Relaxed crystal structures

WMo4ReC6 (P-62m), relaxed in r2SCAN:
{"group": "P-62m", "cell": {"a": 5.028, "c": 5.631}, "sites": [["W", "1a", 0, 0, 0], ["Re", "1b", 0, 0, 0.5], ["Mo", "2c", "1/3", "2/3", 0], ["Mo", "2d", "1/3", "2/3", 0.5], ["C", "6i", 0.33, 0, 0.2525]]}

WMo4TcC6 (P-62m), relaxed in r2SCAN:
{"group": "P-62m", "cell": {"a": 5.026, "c": 5.622}, "sites": [["W", "1a", 0, 0, 0], ["Tc", "1b", 0, 0, 0.5], ["Mo", "2c", "1/3", "2/3", 0], ["Mo", "2d", "1/3", "2/3", 0.5], ["C", "6i", 0.3314, 0, 0.2523]]}

Mo2ReC3 (P-62m), relaxed in r2SCAN:
{"group": "P-62m", "cell": {"a": 5.018, "c": 2.803}, "sites": [["Re", "1a", 0, 0, 0], ["Mo", "2c", "1/3", "2/3", 0], ["C", "3g", 0.3291, 0, 0.5]]}

MoBC (P63mc), relaxed in r2SCAN:
{"group": "P6_3mc", "cell": {"a": 2.814, "c": 7.748}, "sites": [["Mo", "2b", "1/3", "2/3", 0.25], ["B", "2b", "1/3", "2/3", 0.5342], ["C", "2b", "1/3", "2/3", 0.9646]]}

MoC2 (P321), relaxed in r2SCAN:
{"group": "P321", "cell": {"a": 5.026, "c": 25.571}, "sites": [["Mo", "1a", 0, 0, 0], ["Mo", "2d", "1/3", "2/3", 0], ["Mo", "2c", 0, 0, 0.11], ["Mo", "2d", "1/3", "2/3", 0.1102], ["Mo", "2d", "1/3", "2/3", 0.8897], ["Mo", "2c", 0, 0, 0.2192], ["Mo", "2d", "1/3", "2/3", 0.2211], ["Mo", "2d", "1/3", "2/3", 0.7789], ["Mo", "2c", 0, 0, 0.3257], ["Mo", "2d", "1/3", "2/3", 0.3323], ["Mo", "2d", "1/3", "2/3", 0.6668], ["C", "6g", 0.3335, 0.0001, 0.0552], ["C", "6g", 0.3345, -0.0001, 0.1659], ["C", "6g", 0.3345, 0.0015, 0.277], ["C", "2c", 0, 0, 0.4109], ["C", "6g", 0.4971, -0.0054, 0.4089], ["C", "2d", "1/3", "2/3", 0.5744], ["C", "6g", 0.1663, 0.3324, 0.4287], ["C", "2d", "1/3", "2/3", 0.5103], ["C", "6g", 0.1674, 0.3347, 0.4909]]}

MoC2 (P321), no spin, relaxed in r2SCAN:
{"group": "P321", "cell": {"a": 5.034, "c": 25.492}, "sites": [["Mo", "3e", 0.3332, 0, 0], ["Mo", "6g", 0.3334, -0.0001, 0.1105], ["Mo", "6g", 0.3329, -0.0004, 0.2212], ["Mo", "6g", 0.306, -0.0029, 0.3305], ["C", "6g", 0.6665, 0, 0.0554], ["C", "6g", 0.6659, 0, 0.1663], ["C", "6g", 0.6581, 0.0013, 0.2777], ["C", "2c", 0, 0, 0.4078], ["C", "6g", 0.5011, 0.0003, 0.4097], ["C", "2d", "1/3", "2/3", 0.5715], ["C", "6g", 0.1671, 0.3343, 0.4278], ["C", "2d", "1/3", "2/3", 0.5093], ["C", "6g", 0.1663, 0.3325, 0.4904]]}

Mo3Re2C4 (P63/mmc), relaxed in r2SCAN:
{"group": "P6_3/mmc", "cell": {"a": 2.882, "c": 26.864}, "sites": [["Mo", "2d", "1/3", "2/3", 0.75], ["Mo", "4f", "1/3", "2/3", 0.6446], ["Re", "4f", "1/3", "2/3", 0.5401], ["C", "4f", "1/3", "2/3", 0.197], ["C", "4f", "1/3", "2/3", 0.0902]]}

WMo6Re2C9 (P-62m), relaxed in r2SCAN:
{"group": "P-62m", "cell": {"a": 5.024, "c": 8.433}, "sites": [["W", "1a", 0, 0, 0], ["Re", "2e", 0, 0, 0.3336], ["Mo", "2c", "1/3", "2/3", 0], ["Mo", "4h", "1/3", "2/3", 0.3336], ["C", "6i", 0.3297, 0, 0.1687], ["C", "3g", 0.3297, 0, 0.5]]}

Mo6CrRe2C9 (P-62m), relaxed in r2SCAN:
{"group": "P-62m", "cell": {"a": 4.991, "c": 8.36}, "sites": [["Cr", "1a", 0, 0, 0], ["Re", "2e", 0, 0, 0.3305], ["Mo", "2c", "1/3", "2/3", 0], ["Mo", "4h", "1/3", "2/3", 0.3322], ["C", "6i", 0.3254, 0, 0.165], ["C", "3g", 0.3289, 0, 0.5]]}

W2Mo6OsC9 (P-62m), relaxed in r2SCAN:
{"group": "P-62m", "cell": {"a": 5.033, "c": 8.442}, "sites": [["Os", "1a", 0, 0, 0], ["W", "2e", 0, 0, 0.3327], ["Mo", "2c", "1/3", "2/3", 0], ["Mo", "4h", "1/3", "2/3", 0.333], ["C", "6i", 0.3322, 0, 0.1643], ["C", "3g", 0.3295, 0, 0.5]]}

WMo6Re2C9 (P321), relaxed in r2SCAN:
{"group": "P321", "cell": {"a": 5.023, "c": 8.434}, "sites": [["W", "1a", 0, 0, 0], ["Mo", "2d", "1/3", "2/3", -0.0005], ["Re", "2d", "1/3", "2/3", 0.3337], ["Mo", "2c", 0, 0, 0.3341], ["Mo", "2d", "1/3", "2/3", 0.6667], ["C", "6g", 0.3324, 0.9982, 0.1687], ["C", "3f", 0.3355, 0, 0.5]]}

WMo6Re2C9 (P-6m2), relaxed in r2SCAN:
{"group": "P-6m2", "cell": {"a": 2.899, "c": 25.394}, "sites": [["W", "1a", 0, 0, 0], ["Mo", "2g", 0, 0, 0.1118], ["Re", "2g", 0, 0, 0.2224], ["Mo", "2g", 0, 0, 0.333], ["Mo", "2g", 0, 0, 0.4444], ["C", "2h", "1/3", "2/3", 0.0558], ["C", "2h", "1/3", "2/3", 0.1671], ["C", "2i", "2/3", "1/3", 0.2776], ["C", "2i", "2/3", "1/3", 0.3888], ["C", "1f", "2/3", "1/3", 0.5]]}
